Relaxed structures from a DFT study of W(NtBu)2(NMe2)2 adsorbed on bare C54-TiSi2(001)

They can include metastable forms and reference structures, such as a clean host or a free molecule. Learned potentials proposed many of the starting structures, and made any amorphous part.

A slab (C12H30N4Si64Ti32W), relaxed in r2SCAN+rVV10 with the first 48 atoms held:
143
Lattice="12.5473 0 0 -1.763 12.492 0 0 0 30" pbc="T T F"
Si 4.962 0.254 5
Ti 2.242 0.781 5
Si 12.07 1.307 5
Si 9.447 1.816 5
Ti 6.727 2.342 5
Si 4.008 2.869 5
Si 1.384 3.377 5
Ti 11.212 3.904 5
Si 8.493 4.43 5
Si 5.869 4.939 5
Ti 3.15 5.465 5
Si 0.43 5.992 5
Si 10.354 6.5 5
Ti 7.635 7.027 5
Si 4.915 7.553 5
Si 2.292 8.062 5
Ti -0.428 8.588 5
Si 9.4 9.115 5
Si 6.776 9.623 5
Ti 4.057 10.15 5
Si 1.337 10.676 5
Si -1.286 11.184 5
Ti 8.542 11.711 5
Si 5.822 12.238 5
Ti 0 0 7.127
Si 9.828 0.527 7.127
Si 7.204 1.035 7.127
Ti 4.485 1.562 7.127
Si 1.765 2.088 7.127
Si 11.689 2.596 7.127
Ti 8.97 3.123 7.127
Si 6.25 3.65 7.127
Si 3.627 4.158 7.127
Ti 0.907 4.684 7.127
Si 10.735 5.211 7.127
Si 8.112 5.719 7.127
Ti 5.392 6.246 7.127
Si 2.673 6.773 7.127
Si 0.049 7.281 7.127
Ti 9.877 7.808 7.127
Si 7.157 8.334 7.127
Si 4.534 8.842 7.127
Ti 1.815 9.369 7.127
Si -0.905 9.896 7.127
Si 9.019 10.404 7.127
Ti 6.299 10.931 7.127
Si 3.58 11.457 7.127
Si 0.956 11.965 7.127
Si 3.562 0.515 9.211
Ti 7.183 4.692 9.235
Si 4.502 5.146 9.241
Si 8.947 6.779 9.244
Si 2.723 10.403 9.221
Si 9.987 11.412 9.243
Si 7.099 12.057 9.225
Ti 6.271 0.005 9.257
Si 0.874 1.101 9.33
Ti 10.73 1.56 9.314
Si 8.015 2.15 9.258
Si 5.418 2.553 9.287
Ti 2.706 3.112 9.299
Si 9.91 4.149 9.253
Si 1.821 5.74 9.307
Ti -0.863 6.229 9.27
Si 6.352 7.248 9.292
Ti 3.66 7.781 9.325
Si 0.934 8.28 9.293
Si 10.811 8.806 9.253
Ti 0.036 10.908 9.294
Si 0.012 3.626 9.371
Ti 8.07 9.405 9.377
Si 5.378 9.948 9.355
Si 8.579 11.891 11.08
Si 3.132 1.577 11.274
Si 4.24 6.27 11.32
Si 11.251 7.62 11.308
Si 3.206 9.363 11.313
Ti 2.17 11.679 11.337
Si -0.678 12.299 11.345
Ti 8.337 0.902 11.397
Si 5.662 1.157 11.44
Si 10.249 3.006 11.352
Si 7.693 3.477 11.39
Ti 4.988 3.808 11.431
Si 2.317 4.572 11.353
Ti 9.448 5.473 11.388
Si 6.758 5.934 11.446
Si 8.696 7.896 11.394
Ti 5.783 8.535 11.385
Si 0.611 9.498 11.354
Ti 10.385 10.072 11.421
Si -0.449 4.926 11.468
Ti 1.355 6.96 11.607
Si 4.884 11.318 11.554
Ti 0.618 2.487 11.727
Si 7.818 9.9 12.154
H 3.566 2.986 13.404
H 9.459 4.936 13.476
N 0.848 2.608 13.605
W 0.903 4.648 13.612
H 12.008 0.294 13.716
H 4.675 4.388 13.727
H 10.122 6.623 13.729
N 1.463 6.992 13.681
H 1.942 0.015 13.8
H 3.003 8.453 13.822
H 3.565 6.762 13.854
H -0.535 7.566 14.076
C 3.858 3.736 14.152
C 9.713 5.732 14.205
C 2.77 7.436 14.176
H 0.658 8.862 14.282
C 0.475 7.786 14.416
H 2.96 1.202 14.641
N 2.726 4.499 14.586
N -0.54 4.961 14.608
C 2.01 0.668 14.673
C 12.075 0.824 14.667
C 0.825 1.644 14.736
H 10.061 3.103 14.731
H 8.775 6 14.695
H 11.204 1.468 14.764
H 4.34 3.186 14.973
C 10.707 5.112 15.201
H 2.777 7.476 15.27
H 12.052 0.087 15.475
H 0.535 7.561 15.489
H 2.004 0.036 15.565
C 10.126 3.749 15.607
C 2.94 5.022 15.92
H 9.12 3.885 16.011
H 3.816 5.683 15.973
C 0.912 2.333 16.105
H 0.26 3.2 16.164
H 11.047 7.033 16.18
H 1.93 2.661 16.303
H 2.066 5.583 16.256
H 10.738 3.258 16.363
C 10.799 6.007 16.447
H 3.116 4.212 16.643
H 0.632 1.621 16.885
H 9.845 6.01 16.978
H 11.57 5.626 17.118

A slab (C12H30N4Si64Ti32W), relaxed in r2SCAN+rVV10 with the first 48 atoms held:
143
Lattice="12.5473 0 0 -1.763 12.492 0 0 0 30" pbc="T T F"
Si 4.962 0.254 5
Ti 2.242 0.781 5
Si 12.07 1.307 5
Si 9.447 1.816 5
Ti 6.727 2.342 5
Si 4.008 2.869 5
Si 1.384 3.377 5
Ti 11.212 3.904 5
Si 8.493 4.43 5
Si 5.869 4.939 5
Ti 3.15 5.465 5
Si 0.43 5.992 5
Si 10.354 6.5 5
Ti 7.635 7.027 5
Si 4.915 7.553 5
Si 2.292 8.062 5
Ti -0.428 8.588 5
Si 9.4 9.115 5
Si 6.776 9.623 5
Ti 4.057 10.15 5
Si 1.337 10.676 5
Si -1.286 11.184 5
Ti 8.542 11.711 5
Si 5.822 12.238 5
Ti 0 0 7.127
Si 9.828 0.527 7.127
Si 7.204 1.035 7.127
Ti 4.485 1.562 7.127
Si 1.765 2.088 7.127
Si 11.689 2.596 7.127
Ti 8.97 3.123 7.127
Si 6.25 3.65 7.127
Si 3.627 4.158 7.127
Ti 0.907 4.684 7.127
Si 10.735 5.211 7.127
Si 8.112 5.719 7.127
Ti 5.392 6.246 7.127
Si 2.673 6.773 7.127
Si 0.049 7.281 7.127
Ti 9.877 7.808 7.127
Si 7.157 8.334 7.127
Si 4.534 8.842 7.127
Ti 1.815 9.369 7.127
Si -0.905 9.896 7.127
Si 9.019 10.404 7.127
Ti 6.299 10.931 7.127
Si 3.58 11.457 7.127
Si 0.956 11.965 7.127
Ti 6.282 0 9.243
Si 8.074 2.045 9.249
Si 9.874 4.196 9.247
Si 4.482 5.172 9.227
Ti 8.078 9.369 9.242
Si 3.535 0.576 9.264
Si 0.902 1.093 9.291
Ti 10.751 1.558 9.333
Si 5.423 2.537 9.281
Ti 2.689 3.133 9.282
Si -0.026 3.672 9.341
Ti 11.662 6.243 9.257
Si 8.934 6.827 9.299
Si 6.298 7.314 9.254
Ti 3.608 7.809 9.34
Si 0.914 8.274 9.28
Si 10.821 8.799 9.273
Si 5.356 9.943 9.28
Si 2.711 10.435 9.255
Ti 0.027 10.928 9.323
Si 9.883 11.424 9.253
Si 7.246 11.916 9.279
Ti 7.178 4.686 9.351
Si 1.837 5.681 9.364
Si 10.2 3.059 11.327
Si 4.131 6.268 11.303
Si 11.261 0.03 11.367
Ti 8.586 0.715 11.372
Si 3.303 1.866 11.379
Si 7.687 3.118 11.383
Ti 5.099 3.893 11.365
Si -0.509 5.004 11.434
Ti 9.292 5.475 11.415
Si 6.652 6.229 11.399
Si 11.093 7.52 11.373
Ti 5.777 8.648 11.37
Si 3.122 9.361 11.382
Si 0.576 9.457 11.366
Ti 10.405 10.107 11.384
Ti 2.19 11.762 11.374
Si -0.51 12.387 11.372
Si 5.863 1.182 11.473
Si 8.495 8.19 11.463
Si 7.691 10.552 11.467
Si 4.909 11.31 11.466
Ti 0.455 2.416 11.581
Si 2.442 4.274 11.62
Ti 1.373 6.951 11.583
H 9.457 6.29 13.505
N 0.411 2.556 13.718
H 9.265 4.479 13.687
N 1.594 6.75 13.696
H 10.849 2.623 13.939
H 3.594 6.055 13.896
H 3.412 7.829 13.89
H 2.466 2.089 14.026
W 0.759 4.718 14.008
H -0.205 7.829 13.986
H 1.369 0.691 14.067
H 11.569 1.013 14.147
C 9.299 5.447 14.202
C 2.964 6.882 14.222
C 1.482 1.747 14.342
C 11.707 2.085 14.34
H 1.275 8.763 14.273
C 0.8 7.782 14.397
N 11.695 5.162 14.586
H 8.332 5.609 14.682
H 10.614 7.638 15.101
C 10.449 5.468 15.229
H 2.943 6.88 15.315
H 1.412 1.835 15.427
H 11.746 2.237 15.425
N 1.774 4.478 15.445
H 0.735 7.556 15.466
H 9.977 3.453 15.922
C 10.489 6.867 15.861
H 4.147 3.604 16.283
C 10.155 4.444 16.335
H 4.175 5.369 16.385
H 9.546 7.053 16.379
H 11.303 6.945 16.582
C 2.235 4.472 16.808
C 3.77 4.464 16.838
H 9.266 4.747 16.892
H 10.998 4.389 17.027
H 2.054 6.628 17.103
H 2.2 2.32 17.172
H 0.639 3.126 17.42
C 1.719 3.224 17.543
H 0.598 5.708 17.504
C 1.688 5.703 17.547
H 4.131 4.401 17.868
H 1.942 3.31 18.609
H 1.998 5.681 18.594

A slab (C12H30N4Si64Ti32W), relaxed in r2SCAN+rVV10 with the first 48 atoms held:
143
Lattice="12.5473 0 0 -1.763 12.492 0 0 0 30" pbc="T T F"
Si 4.962 0.254 5
Ti 2.242 0.781 5
Si 12.07 1.307 5
Si 9.447 1.816 5
Ti 6.727 2.342 5
Si 4.008 2.869 5
Si 1.384 3.377 5
Ti 11.212 3.904 5
Si 8.493 4.43 5
Si 5.869 4.939 5
Ti 3.15 5.465 5
Si 0.43 5.992 5
Si 10.354 6.5 5
Ti 7.635 7.027 5
Si 4.915 7.553 5
Si 2.292 8.062 5
Ti -0.428 8.588 5
Si 9.4 9.115 5
Si 6.776 9.623 5
Ti 4.057 10.15 5
Si 1.337 10.676 5
Si -1.286 11.184 5
Ti 8.542 11.711 5
Si 5.822 12.238 5
Ti 0 0 7.127
Si 9.828 0.527 7.127
Si 7.204 1.035 7.127
Ti 4.485 1.562 7.127
Si 1.765 2.088 7.127
Si 11.689 2.596 7.127
Ti 8.97 3.123 7.127
Si 6.25 3.65 7.127
Si 3.627 4.158 7.127
Ti 0.907 4.684 7.127
Si 10.735 5.211 7.127
Si 8.112 5.719 7.127
Ti 5.392 6.246 7.127
Si 2.673 6.773 7.127
Si 0.049 7.281 7.127
Ti 9.877 7.808 7.127
Si 7.157 8.334 7.127
Si 4.534 8.842 7.127
Ti 1.815 9.369 7.127
Si -0.905 9.896 7.127
Si 9.019 10.404 7.127
Ti 6.299 10.931 7.127
Si 3.58 11.457 7.127
Si 0.956 11.965 7.127
Ti 6.253 0.015 9.226
Si 8.039 2.085 9.226
Si 9.905 4.136 9.233
Ti -0.865 6.228 9.219
Si 8.949 6.795 9.24
Si 6.285 7.346 9.228
Si 10.03 11.35 9.213
Si 7.122 12.007 9.222
Si 3.517 0.591 9.286
Si 0.901 1.072 9.331
Ti 10.763 1.547 9.333
Si 5.394 2.601 9.337
Ti 2.68 3.13 9.267
Si -0.007 3.648 9.339
Ti 7.194 4.685 9.331
Si 4.49 5.142 9.298
Si 1.859 5.677 9.31
Ti 3.62 7.794 9.325
Si 0.913 8.299 9.277
Si 10.848 8.764 9.281
Si 5.37 9.961 9.329
Si 2.728 10.42 9.252
Ti 0.051 10.903 9.309
Ti 8.098 9.397 9.369
Si 8.712 11.895 11.071
Si 10.309 3.042 11.339
Si 7.755 3.205 11.326
Ti 9.401 5.441 11.319
Si 6.705 6.236 11.285
Ti 8.4 0.777 11.373
Si 5.736 1.194 11.383
Si 3.185 1.876 11.45
Si -0.421 5.048 11.421
Si 4.131 6.307 11.382
Si 11.275 7.432 11.414
Si 8.752 7.907 11.409
Ti 5.747 8.605 11.391
Si 3.132 9.344 11.371
Si 0.619 9.47 11.379
Ti 10.427 10.02 11.438
Ti 2.147 11.746 11.364
Si -0.713 12.269 11.366
Si 2.349 4.378 11.501
Ti 1.419 6.982 11.45
Si 4.864 11.297 11.47
Ti 0.505 2.4 11.653
Ti 5.072 3.869 11.732
Si 7.828 9.95 12.114
H 10.611 1.304 13.467
N 5.958 3.892 13.529
H 2.358 7.032 13.479
N 0.535 2.441 13.617
H 2.48 0.011 13.724
W 2.357 3.062 13.742
H 6.39 5.954 13.762
H 5.632 1.856 13.995
H 10.69 3.75 14.023
H 7.776 4.871 14.004
H 0.705 6.424 13.959
H 2.482 12.424 14.058
H 11.719 0.174 14.244
H 7.315 2.395 14.161
C 6.683 4.98 14.155
C 6.258 2.693 14.294
C 1.655 6.837 14.311
C 11.162 1.102 14.391
C 3.258 0.241 14.46
H 4.34 6.367 14.568
C 12.107 2.259 14.719
N 2.404 4.541 14.709
N 3.243 1.648 14.814
H 1.468 7.8 14.792
C 11.308 3.551 14.902
H -0.559 4.394 15.033
H 10.441 0.959 15.2
H 6.516 4.992 15.241
C 2.361 5.86 15.271
H 1.304 12.112 15.343
H 6.107 2.877 15.364
C 3.793 6.35 15.512
H 10.656 3.48 15.776
H 0.857 1.007 15.928
H 3.79 7.356 15.939
C 0.272 1.923 16.034
C 3.75 1.848 16.161
H 4.312 5.678 16.198
H 4.723 1.357 16.291
H 0.941 2.732 16.334
H 3.861 2.909 16.373
H 0.564 5.514 16.452
C 1.601 5.815 16.603
H 12.081 1.772 16.824
H 3.061 1.411 16.898
H 1.614 6.797 17.08
H 2.073 5.096 17.274

The free adsorbate (C12H30N4W), relaxed in r2SCAN+rVV10:
47
C12H30N4W
W 0.604 0.504 -0.037
C -2.597 -0.362 1.816
C -2.336 0.935 1.043
C -2.608 2.142 1.948
C -3.236 0.997 -0.196
N -0.964 0.979 0.624
H -1.937 -0.423 2.683
H -2.402 -1.225 1.177
H -3.633 -0.408 2.16
H -2.407 3.071 1.411
H -3.649 2.15 2.279
H -1.964 2.107 2.829
H -3.037 0.145 -0.847
H -3.04 1.911 -0.759
H -4.29 0.983 0.092
C -0.94 -2.599 -1.587
C 0.435 -2.528 -0.916
C 0.429 -3.347 0.38
C 1.508 -3.067 -1.87
N 0.749 -1.162 -0.602
H -1.706 -2.213 -0.913
H -0.947 -1.993 -2.495
H -1.19 -3.629 -1.851
H 1.402 -3.285 0.87
H -0.325 -2.958 1.065
H 0.209 -4.397 0.172
H 1.522 -2.484 -2.792
H 1.31 -4.111 -2.123
H 2.494 -3.002 -1.406
C 0.418 3.005 -1.73
N 0.952 1.664 -1.584
C 1.767 1.284 -2.721
H -0.173 3.089 -2.654
H -0.223 3.256 -0.887
H 1.225 3.748 -1.787
H 1.187 1.345 -3.653
H 2.131 0.265 -2.607
H 2.633 1.952 -2.828
C 1.784 1.691 2.487
N 1.928 0.748 1.395
C 3.166 -0.001 1.492
H 0.835 2.219 2.415
H 2.595 2.432 2.479
H 1.822 1.173 3.456
H 3.237 -0.73 0.687
H 3.224 -0.535 2.451
H 4.037 0.666 1.434

A slab (C12H30N4Si64Ti32W), relaxed in rev-vdW-DF2 with the first 48 atoms held:
143
Lattice="12.6175 0 0 -1.7729 12.5619 0 0 0 30.168" pbc="T T F"
Si 4.99 0.255 5.028
Ti 2.255 0.785 5.028
Si 12.138 1.314 5.028
Si 9.5 1.826 5.028
Ti 6.765 2.355 5.028
Si 4.03 2.885 5.028
Si 1.392 3.396 5.028
Ti 11.275 3.926 5.028
Si 8.541 4.455 5.028
Si 5.902 4.967 5.028
Ti 3.168 5.496 5.028
Si 0.432 6.026 5.028
Si 10.412 6.536 5.028
Ti 7.678 7.066 5.028
Si 4.942 7.595 5.028
Si 2.305 8.107 5.028
Ti -0.43 8.636 5.028
Si 9.453 9.166 5.028
Si 6.814 9.677 5.028
Ti 4.08 10.207 5.028
Si 1.344 10.736 5.028
Si -1.293 11.247 5.028
Ti 8.59 11.777 5.028
Si 5.855 12.306 5.028
Ti 0 0 7.167
Si 9.883 0.53 7.167
Si 7.244 1.041 7.167
Ti 4.51 1.571 7.167
Si 1.775 2.1 7.167
Si 11.755 2.611 7.167
Ti 9.02 3.141 7.167
Si 6.285 3.67 7.167
Si 3.647 4.181 7.167
Ti 0.912 4.71 7.167
Si 10.795 5.24 7.167
Si 8.157 5.751 7.167
Ti 5.422 6.281 7.167
Si 2.688 6.811 7.167
Si 0.049 7.322 7.167
Ti 9.932 7.852 7.167
Si 7.197 8.381 7.167
Si 4.559 8.892 7.167
Ti 1.825 9.421 7.167
Si -0.91 9.951 7.167
Si 9.069 10.462 7.167
Ti 6.334 10.992 7.167
Si 3.6 11.521 7.167
Si 0.961 12.032 7.167
Ti 6.304 0.003 9.31
Si 3.583 0.527 9.264
Si 8.073 2.147 9.301
Si 5.439 2.571 9.335
Si 9.958 4.163 9.304
Ti 7.223 4.718 9.306
Si 4.535 5.191 9.29
Ti -0.874 6.265 9.318
Si 9.005 6.819 9.293
Si 6.376 7.303 9.328
Si 10.872 8.849 9.304
Si 2.734 10.459 9.274
Ti 0.039 10.974 9.343
Si 10.045 11.469 9.288
Si 7.146 12.097 9.29
Si 0.872 1.102 9.385
Ti 10.799 1.565 9.354
Ti 2.723 3.133 9.351
Si 0.022 3.656 9.419
Si 1.815 5.771 9.359
Ti 3.67 7.832 9.367
Si 0.943 8.338 9.351
Ti 8.122 9.447 9.417
Si 5.423 9.998 9.397
Si 8.687 12.015 11.17
Si 3.136 1.592 11.35
Si 10.33 2.999 11.415
Si 7.75 3.424 11.432
Si 2.318 4.587 11.421
Ti 9.482 5.488 11.426
Si 4.214 6.33 11.378
Si 11.313 7.651 11.382
Ti 5.817 8.588 11.437
Si 3.227 9.409 11.385
Si 0.613 9.578 11.429
Ti 2.206 11.756 11.383
Si -0.69 12.355 11.415
Ti 8.394 0.885 11.451
Si 5.703 1.216 11.477
Ti 5.011 3.859 11.469
Si -0.477 4.965 11.534
Si 6.76 6.037 11.486
Si 8.744 7.941 11.461
Ti 10.439 10.124 11.466
Si 4.977 11.356 11.592
Ti 1.345 7 11.657
Ti 0.605 2.501 11.775
Si 7.844 9.981 12.175
H 3.549 2.998 13.47
H 9.493 4.931 13.512
N 0.837 2.623 13.664
W 0.887 4.675 13.677
N 1.438 7.034 13.742
H 1.968 0.046 13.841
H 12.086 0.279 13.754
H 4.659 4.425 13.755
H 10.137 6.639 13.776
H 3.552 6.805 13.909
H 2.981 8.505 13.895
H -0.573 7.604 14.124
C 3.849 3.764 14.212
C 2.749 7.477 14.242
C 9.734 5.734 14.252
H 0.62 8.917 14.324
C 0.441 7.832 14.471
C 2.006 0.68 14.739
C 12.132 0.822 14.71
H 2.963 1.223 14.748
N 2.716 4.524 14.66
N -0.576 4.978 14.668
H 8.783 5.991 14.741
H 11.248 1.465 14.784
C 0.811 1.652 14.798
H 10.099 3.093 14.804
H 4.361 3.228 15.036
C 10.733 5.125 15.258
H 2.758 7.509 15.346
H 12.096 0.084 15.528
H 1.981 0.018 15.62
H 0.5 7.619 15.554
C 10.158 3.758 15.677
C 2.931 5.039 16
H 9.142 3.892 16.079
H 3.812 5.709 16.058
C 0.879 2.333 16.177
H 0.211 3.199 16.239
H 11.065 7.067 16.227
H 2.05 5.596 16.348
H 1.898 2.674 16.392
H 10.773 3.278 16.449
C 10.815 6.034 16.501
H 3.116 4.217 16.722
H 0.598 1.607 16.956
H 9.851 6.04 17.031
H 11.588 5.658 17.187

A slab (C12H30N4Si64Ti32W), relaxed in vdW-DF2 with the first 48 atoms held:
143
Lattice="12.8861 0 0 -1.8106 12.8293 0 0 0 30.81" pbc="T T F"
Si 5.096 0.261 5.135
Ti 2.303 0.802 5.135
Si 12.396 1.342 5.135
Si 9.702 1.865 5.135
Ti 6.909 2.405 5.135
Si 4.116 2.946 5.135
Si 1.421 3.468 5.135
Ti 11.515 4.009 5.135
Si 8.722 4.55 5.135
Si 6.028 5.072 5.135
Ti 3.235 5.613 5.135
Si 0.442 6.154 5.135
Si 10.634 6.676 5.135
Ti 7.841 7.217 5.135
Si 5.048 7.757 5.135
Si 2.354 8.28 5.135
Ti -0.44 8.82 5.135
Si 9.654 9.361 5.135
Si 6.959 9.883 5.135
Ti 4.166 10.424 5.135
Si 1.373 10.964 5.135
Si -1.321 11.486 5.135
Ti 8.773 12.027 5.135
Si 5.979 12.568 5.135
Ti 0 0 7.319
Si 10.093 0.541 7.319
Si 7.399 1.063 7.319
Ti 4.606 1.604 7.319
Si 1.813 2.144 7.319
Si 12.005 2.666 7.319
Ti 9.212 3.207 7.319
Si 6.419 3.749 7.319
Si 3.725 4.27 7.319
Ti 0.931 4.811 7.319
Si 11.025 5.352 7.319
Si 8.331 5.873 7.319
Ti 5.538 6.415 7.319
Si 2.745 6.956 7.319
Si 0.05 7.478 7.319
Ti 10.144 8.019 7.319
Si 7.35 8.559 7.319
Si 4.656 9.081 7.319
Ti 1.864 9.622 7.319
Si -0.929 10.163 7.319
Si 9.262 10.685 7.319
Ti 6.469 11.226 7.319
Si 3.677 11.766 7.319
Si 0.982 12.288 7.319
Si 3.663 0.558 9.447
Ti 10.995 1.629 9.522
Si 8.196 2.231 9.495
Si 5.578 2.612 9.485
Ti 2.769 3.22 9.53
Si 10.168 4.252 9.475
Ti 7.375 4.81 9.451
Si 4.593 5.366 9.458
Ti -0.901 6.389 9.521
Si 9.168 7.001 9.477
Si 6.551 7.389 9.489
Ti 3.75 7.997 9.527
Si 11.131 9.052 9.461
Si 5.674 10.1 9.499
Si 2.73 10.709 9.483
Ti 0.031 11.25 9.466
Si 10.232 11.741 9.486
Si 7.276 12.345 9.497
Si 0.849 1.059 9.616
Si 0.048 3.735 9.635
Si 1.818 5.899 9.628
Ti 8.315 9.637 9.6
Ti 4.642 12.827 9.603
Si 1.05 8.644 9.826
Si 4.211 10.327 11.402
Si 8.742 12.107 11.397
Ti 5.032 3.975 11.546
Ti 8.661 0.976 11.615
Si 3.172 1.651 11.556
Si 10.519 3.096 11.628
Ti 9.704 5.658 11.559
Si 4.25 6.51 11.593
Si 11.632 7.931 11.569
Ti 6.128 8.641 11.614
Ti 10.684 10.373 11.632
Ti 2.305 12.084 11.614
Si 2.37 4.703 11.729
Si 9.15 8.171 11.723
Si -0.608 12.539 11.666
Si 5.633 1.488 11.786
Si 7.926 3.657 11.767
Si -0.521 4.948 11.765
Si 6.83 5.932 11.799
Si 0.478 10.268 11.913
Ti 0.622 2.478 11.967
Ti 1.271 7.132 12.059
Si 8.113 10.062 12.601
Si 4.865 12.387 12.567
H 3.652 7.961 13.843
H 9.808 5.599 13.867
N 1.522 7.962 13.859
N 0.737 2.556 13.957
W 0.778 4.549 14.027
H 12.301 0.161 14.07
H 3.812 3.768 14.087
H 2.005 0.05 14.197
H 2.916 9.493 14.347
H -0.519 8.123 14.426
C 2.824 8.397 14.401
H 10.545 7.087 14.537
C 10.057 6.147 14.788
C 0.466 8.411 14.785
H 10.146 3.355 14.908
H 4.488 5.198 14.913
H 0.486 9.507 14.894
C 12.325 0.7 15.017
C 3.761 4.376 14.993
N -0.628 5.05 15.041
C 1.985 0.688 15.077
H 2.887 1.307 15.08
H 11.426 1.316 15.084
C 0.713 1.579 15.123
N 2.395 4.883 15.212
H 9.106 6.362 15.283
H 2.927 8.107 15.454
C 10.954 5.242 15.669
H 4.072 3.736 15.832
H 0.612 7.973 15.782
H 10.49 12.796 15.828
C 10.224 3.882 15.861
H 2.011 0.041 15.959
H 9.214 4.052 16.244
C 0.725 2.273 16.513
C 2.316 5.522 16.542
H -0.074 3.002 16.615
H 10.754 3.244 16.568
H 3.078 6.306 16.64
H 1.675 2.777 16.689
H 1.336 5.962 16.699
H 11.628 6.907 16.928
C 11.17 5.923 17.049
H 0.6 1.511 17.288
H 2.503 4.786 17.337
H 10.214 6.046 17.564
H 11.823 5.311 17.675

A slab (C12H30N4Si64Ti32W), relaxed in optB88-vdW with the first 48 atoms held:
143
Lattice="12.6778 0 0 -1.7814 12.6219 0 0 0 30.312" pbc="T T F"
Si 5.014 0.257 5.052
Ti 2.265 0.789 5.052
Si 12.195 1.321 5.052
Si 9.545 1.835 5.052
Ti 6.797 2.366 5.052
Si 4.05 2.899 5.052
Si 1.398 3.412 5.052
Ti 11.329 3.945 5.052
Si 8.581 4.476 5.052
Si 5.93 4.99 5.052
Ti 3.183 5.522 5.052
Si 0.434 6.054 5.052
Si 10.462 6.568 5.052
Ti 7.714 7.1 5.052
Si 4.966 7.632 5.052
Si 2.316 8.146 5.052
Ti -0.433 8.677 5.052
Si 9.498 9.21 5.052
Si 6.847 9.723 5.052
Ti 4.099 10.256 5.052
Si 1.351 10.787 5.052
Si -1.299 11.3 5.052
Ti 8.631 11.833 5.052
Si 5.883 12.365 5.052
Ti 0 0 7.201
Si 9.93 0.532 7.201
Si 7.279 1.046 7.201
Ti 4.532 1.578 7.201
Si 1.783 2.11 7.201
Si 11.811 2.623 7.201
Ti 9.063 3.156 7.201
Si 6.315 3.688 7.201
Si 3.665 4.201 7.201
Ti 0.916 4.733 7.201
Si 10.847 5.265 7.201
Si 8.196 5.779 7.201
Ti 5.448 6.311 7.201
Si 2.701 6.843 7.201
Si 0.049 7.357 7.201
Ti 9.98 7.889 7.201
Si 7.231 8.421 7.201
Si 4.581 8.934 7.201
Ti 1.834 9.466 7.201
Si -0.914 9.999 7.201
Si 9.113 10.512 7.201
Ti 6.364 11.045 7.201
Si 3.617 11.576 7.201
Si 0.966 12.089 7.201
Si 3.602 0.538 9.311
Si 9.993 4.199 9.341
Ti 7.258 4.731 9.308
Si 4.541 5.254 9.319
Si 9.045 6.862 9.335
Si 6.427 7.283 9.347
Si 10.926 8.906 9.321
Si 2.654 10.524 9.328
Si 10.082 11.554 9.32
Si 0.854 1.111 9.429
Ti 10.825 1.592 9.395
Si 8.087 2.182 9.353
Si 5.469 2.591 9.353
Ti 2.723 3.156 9.386
Si 1.803 5.812 9.401
Ti -0.885 6.305 9.365
Ti 3.684 7.877 9.385
Si 0.969 8.385 9.434
Ti 8.179 9.492 9.447
Si 5.58 9.94 9.36
Ti 0.023 11.041 9.382
Si 7.156 12.149 9.36
Si 0.015 3.676 9.459
Ti 4.555 12.601 9.46
Si 4.033 10.033 11.22
Si 8.714 12.044 11.214
Si 3.091 1.601 11.39
Si 4.184 6.419 11.394
Si 11.401 7.788 11.402
Ti 8.498 0.944 11.479
Si 10.363 3.055 11.459
Si 7.743 3.528 11.53
Ti 4.96 3.919 11.463
Si 2.32 4.635 11.458
Ti 9.522 5.559 11.454
Si 6.754 5.909 11.543
Si 8.901 8.047 11.51
Ti 6.036 8.517 11.474
Si 0.75 9.664 11.488
Ti 10.52 10.215 11.47
Ti 2.232 11.858 11.477
Si -0.714 12.43 11.454
Si 5.608 1.435 11.555
Si -0.502 4.945 11.567
Ti 1.271 7.002 11.728
Ti 0.61 2.521 11.827
Si 7.951 10.024 12.296
Si 4.8 12.065 12.284
H 3.517 3.025 13.611
H 9.512 5.102 13.574
N 0.841 2.646 13.716
W 0.869 4.706 13.732
H 2.942 8.537 13.722
H 12.152 0.29 13.827
N 1.384 7.066 13.795
H 1.97 0.07 13.905
H 4.622 4.442 13.86
H 3.503 6.847 13.922
H 10.215 6.757 13.925
H -0.613 7.627 14.245
C 2.721 7.563 14.194
C 3.813 3.805 14.328
C 9.788 5.846 14.355
H 0.574 8.944 14.392
C 0.406 7.865 14.554
H 10.096 3.155 14.736
N 2.675 4.588 14.74
N -0.606 4.998 14.707
C 2.005 0.698 14.803
C 12.188 0.851 14.768
H 2.962 1.231 14.824
H 11.309 1.498 14.816
C 0.813 1.676 14.856
H 8.85 6.104 14.862
H 4.307 3.294 15.175
C 10.77 5.142 15.316
H 2.764 7.717 15.284
H 12.136 0.133 15.599
C 10.162 3.763 15.646
H 0.503 7.66 15.633
H 1.967 0.032 15.677
H 9.148 3.892 16.048
C 2.882 5.175 16.054
H 3.775 5.825 16.085
C 0.879 2.368 16.232
H 0.186 3.208 16.3
H 1.887 2.742 16.43
H 10.761 3.227 16.388
H 2.013 5.77 16.353
H 11.179 7 16.407
C 10.891 5.965 16.616
H 3.035 4.393 16.821
H 0.632 1.639 17.016
H 9.932 5.974 17.149
H 11.65 5.517 17.269

The free adsorbate (C12H30N4W), relaxed in optB88-vdW:
47
C12H30N4W
W -0.025 -0.77 -0.152
C 0.793 1.01 3.263
C 1.671 0.837 2.009
C 3.041 0.253 2.402
C 1.862 2.194 1.311
N 1.021 -0.089 1.115
H 0.645 0.044 3.761
H -0.19 1.406 2.983
H 1.263 1.701 3.973
H 3.667 0.122 1.512
H 3.562 0.921 3.1
H 2.914 -0.724 2.883
H 0.89 2.619 1.036
H 2.455 2.07 0.397
H 2.379 2.903 1.971
C -0.462 2.473 -2.22
C -1.568 1.618 -1.575
C -2.204 2.376 -0.396
C -2.646 1.28 -2.621
N -0.994 0.384 -1.096
H 0.313 2.71 -1.483
H 0.006 1.925 -3.047
H -0.875 3.411 -2.611
H -2.976 1.759 0.079
H -1.443 2.613 0.357
H -2.664 3.312 -0.737
H -2.205 0.724 -3.457
H -3.105 2.196 -3.015
H -3.432 0.662 -2.173
C 0.829 -1.938 -2.827
N 1.155 -1.721 -1.424
C 2.452 -2.285 -1.073
H 0.763 -3.015 -3.058
H -0.129 -1.473 -3.075
H 1.607 -1.506 -3.481
H 2.465 -3.377 -1.226
H 2.689 -2.08 -0.026
H 3.25 -1.853 -1.704
C -1.007 -2.7 1.98
N -1.303 -1.983 0.747
C -2.645 -2.273 0.259
H -0.011 -2.437 2.348
H -1.044 -3.792 1.825
H -1.745 -2.451 2.763
H -2.857 -1.696 -0.645
H -3.401 -2.019 1.023
H -2.76 -3.345 0.023
